Relaxed structures: P63/mmc Ti2AlN(0001) on P63/mmc Ta2GaC(0001)

1 cell of Ti2AlN(0001) on 1 of Ta2GaC(0001), with [1-210] along [11-20]; the film is strained by +4.1% and +4.1% in the plane and −2.2% along its normal. The learned potential PET-MAD placed the film on the substrate, for up to three pairs of terminations. DFT then relaxed up to 6 Å on each side of the interface, with the rest of the substrate held and the rest of the film rigid, and the same atoms of each slab alone.

The interface (2 Al, 2 C, 2 Ga, 2 N, 4 Ta and 4 Ti atoms), relaxed in r2SCAN+rVV10:
16
Lattice="3.0966 0 0 -1.5483 2.6817 0 0 0 38.4" pbc="T T F"
Ga 0.002 1.788 6.778
Ta 1.55 0.899 8.903
C 0.002 0.003 10.139
Ta 0 1.792 11.397
Ga 1.548 0.894 13.55
Ta -0.01 1.792 15.698
C 1.549 2.678 16.954
Ta 1.558 0.885 18.187
Ti -0.02 1.795 20.61
N 3.082 0.003 21.744
Ti 1.536 0.895 22.872
Al -0.01 1.788 25.06
Ti 1.538 0.891 27.238
N 1.537 2.68 28.346
Ti -0.009 1.786 29.475
Al 1.543 0.895 31.666

The slab of P63/mmc Ta2GaC(0001) alone (2 C, 2 Ga and 4 Ta atoms), relaxed in r2SCAN+rVV10:
8
Lattice="3.0966 0 0 -1.5483 2.6817 0 0 0 25.6" pbc="T T F"
Ga 0.002 1.788 7.096
Ta 1.55 0.899 9.222
C 0.002 0.003 10.457
Ta 0 1.792 11.715
Ga 1.548 0.894 13.868
Ta -0.007 1.793 16.034
C 0 0.001 17.28
Ta 1.559 0.888 18.454

The strained slab of P63/mmc Ti2AlN(0001) alone (2 Al, 2 N and 4 Ti atoms), relaxed in r2SCAN+rVV10:
8
Lattice="3.0966 0 0 -1.5483 2.6817 0 0 0 24" pbc="T T F"
Ti 0.001 1.774 6.474
N 1.546 2.67 7.549
Ti 1.544 0.883 8.679
Al -0.001 1.776 10.886
Ti 1.546 0.879 13.064
N 1.545 2.668 14.172
Ti -0.001 1.774 15.301
Al 1.551 0.883 17.492

The interface (2 Al, 2 C, 2 Ga, 2 N, 4 Ta and 4 Ti atoms), relaxed in r2SCAN+rVV10:
16
Lattice="3.0966 0 0 -1.5483 2.6817 0 0 0 38.4" pbc="T T F"
Ga 0.002 1.788 6.913
Ta 1.55 0.899 9.038
C 0.002 0.003 10.274
Ta 0 1.792 11.532
Ga 1.548 0.894 13.685
Ta -0.016 1.798 15.836
C 3.09 0.005 17.067
Ta 1.551 0.893 18.306
Al -0.005 1.791 20.534
Ti 1.552 0.892 22.713
N -1.547 2.681 23.839
Ti 0 1.789 24.948
Al 1.552 0.892 27.14
Ti 0.006 1.786 29.343
N -1.546 2.68 30.427
Ti 1.557 0.892 31.517

The strained slab of P63/mmc Ti2AlN(0001) alone (2 Al, 2 N and 4 Ti atoms), relaxed in r2SCAN+rVV10:
8
Lattice="3.0966 0 0 -1.5483 2.6817 0 0 0 24" pbc="T T F"
Al -0.011 1.793 6.518
Ti 1.542 0.896 8.688
N 3.09 0.003 9.817
Ti -0.008 1.791 10.925
Al 1.542 0.897 13.115
Ti -0.004 1.791 15.318
N 3.09 0.003 16.402
Ti 1.547 0.897 17.492

The interface (2 Al, 2 C, 2 Ga, 2 N, 4 Ta and 4 Ti atoms), relaxed in r2SCAN+rVV10:
16
Lattice="3.0966 0 0 -1.5483 2.6817 0 0 0 38.4" pbc="T T F"
Ta 0.004 1.79 6.937
C 0.004 0.001 8.207
Ta 1.55 0.896 9.447
Ga 0 1.788 11.578
Ta 1.567 0.881 13.731
C -1.544 2.677 14.959
Ta -0.006 1.788 16.182
Ga 1.551 0.887 18.352
Ti -0.014 1.789 20.447
N 1.543 2.678 21.559
Ti 1.549 0.886 22.672
Al -0.009 1.785 24.874
Ti 1.538 0.889 27.053
N 1.537 2.677 28.161
Ti -0.009 1.783 29.29
Al 1.543 0.893 31.481

The slab of P63/mmc Ta2GaC(0001) alone (2 C, 2 Ga and 4 Ta atoms), relaxed in r2SCAN+rVV10:
8
Lattice="3.0966 0 0 -1.5483 2.6817 0 0 0 25.6" pbc="T T F"
Ta 0.004 1.79 7.098
C 0.004 0.001 8.368
Ta 1.55 0.896 9.608
Ga 0 1.788 11.739
Ta 1.561 0.887 13.886
C -1.544 2.679 15.112
Ta 0.003 1.786 16.334
Ga 1.55 0.891 18.532
